Relaxed surfaces of CTa2B2 (R-3m)

Miller indices refer to the conventional cell with roughly a = 3.1 Å, c = 17.9 Å. A slab's termination, or an adsorbate's site, needn't be the most stable one. Unless it was free, the lattice is the bulk crystal's, which may come from another functional.

A (01-15) slab (12 B, 6 C and 12 Ta atoms), relaxed in r2SCAN:
30
Lattice="3.093 0 0 1.5465 7.46 0 0 0 26.3189" pbc="T T F"
B 3.093 2.526 7.501
C 3.092 5.907 7.706
Ta 1.545 4.35 7.843
B 1.545 1.881 7.885
Ta 3.094 0.023 7.983
B 1.546 0.845 9.595
Ta 3.092 2.622 9.897
C 1.546 4.278 9.92
Ta 3.093 5.933 10.042
B 3.093 0.276 10.29
B 1.546 6.663 11.762
Ta 1.546 1.022 11.986
C 3.093 2.649 12.089
Ta 1.546 4.241 12.159
B 3.093 6.099 12.44
B 3.093 5.061 13.878
C 1.546 1.05 14.23
Ta 1.547 6.918 14.16
Ta 3.094 2.677 14.332
B 1.547 4.496 14.557
B 1.547 3.423 16.029
Ta 3.093 5.226 16.277
Ta 1.547 1.078 16.422
C 1.547 6.881 16.399
B 3.093 2.854 16.724
Ta 1.546 3.676 18.336
B 3.094 1.818 18.434
Ta 1.548 6.81 18.476
C 3.094 5.252 18.613
B 1.547 1.173 18.817
